Relaxed structures: Pnma SrH2(001) on R-3m LaCuO2(01-12)

1 cell of SrH2(001) on 1 of LaCuO2(01-12), with [010] along [2-1-10]; the film is strained by +0.0% and −4.2% in the plane and +1.3% along its normal. The learned potential PET-MAD placed the film on the substrate, for up to three pairs of terminations. DFT then relaxed up to 6 Å on each side of the interface, with the rest of the substrate held and the rest of the film rigid, and the same atoms of each slab alone.

The interface (6 Cu, 20 H, 6 La, 12 O and 10 Sr atoms), relaxed in r2SCAN+rVV10:
54
Lattice="3.8319 0 0 0 6.0539 0 0 0 48" pbc="T T F"
O 0.004 4.649 6.532
La 1.919 5.849 7.016
Cu 0.006 2.964 7.108
O 0.005 1.242 7.612
O 1.921 5.856 9.366
La 0 1.182 10.01
Cu 1.92 4.185 10.036
O 1.917 2.508 10.681
O 0 1.064 12.444
La 1.916 2.416 13.101
Cu 0 5.443 13.101
O 0 3.768 13.759
O 1.916 2.276 15.533
Cu 1.916 0.602 16.19
La 0 3.629 16.19
O 1.916 4.981 16.848
O 3.829 3.588 18.655
La 1.912 5.016 19.249
Cu 3.828 1.962 19.436
O 3.827 0.265 20.063
O 1.91 4.585 21.582
Cu 1.909 2.83 21.915
La 3.825 5.873 22.424
O 1.908 1.22 22.7
H 3.82 0.778 24.754
H 1.9 4.76 24.84
Sr 1.903 2.205 24.93
H 3.818 2.948 26.215
Sr 3.817 5.278 26.535
H 1.902 0.911 27.126
H 1.902 3.997 28
Sr 3.818 2.266 28.542
H 3.817 5.922 28.855
H 1.903 1.725 29.88
Sr 1.901 5.389 30.189
H 3.818 3.67 30.697
H 3.817 0.643 31.708
Sr 1.901 2.361 32.217
H 1.903 4.753 32.528
H 3.817 2.921 33.57
Sr 3.819 5.311 33.881
H 1.901 0.977 34.392
H 1.902 4.003 35.404
Sr 3.819 2.286 35.912
H 3.817 5.947 36.222
H 1.903 1.74 37.248
Sr 1.902 5.392 37.535
H 3.817 3.686 38.043
H 3.814 0.663 39.012
Sr 1.9 2.353 39.632
H 1.9 4.719 39.819
H 3.814 3.026 40.985
Sr 3.819 5.407 41.1
H 1.9 0.656 41.538

The strained slab of Pnma SrH2(001) alone (20 H and 10 Sr atoms), relaxed in r2SCAN+rVV10:
30
Lattice="3.8319 0 0 0 6.0539 0 0 0 30.24" pbc="T T F"
H 3.818 0.986 6.615
Sr 1.903 2.312 7.077
H 1.902 4.698 7.133
H 3.818 2.986 8.333
Sr 3.818 5.363 8.529
H 1.902 1.005 9.152
H 1.901 4.03 10.085
Sr 3.818 2.327 10.635
H 3.817 5.969 10.897
H 1.903 1.767 11.946
Sr 1.9 5.431 12.255
H 3.818 3.711 12.763
H 3.817 0.685 13.774
Sr 1.9 2.402 14.283
H 1.902 4.795 14.594
H 3.816 2.962 15.636
Sr 3.818 5.353 15.947
H 1.9 1.018 16.458
H 1.901 4.044 17.47
Sr 3.819 2.327 17.978
H 3.816 5.989 18.288
H 1.903 1.782 19.314
Sr 1.901 5.434 19.601
H 3.817 3.727 20.109
H 3.813 0.705 21.078
Sr 1.899 2.394 21.698
H 1.9 4.761 21.885
H 3.813 3.067 23.051
Sr 3.819 5.448 23.166
H 1.899 0.697 23.603
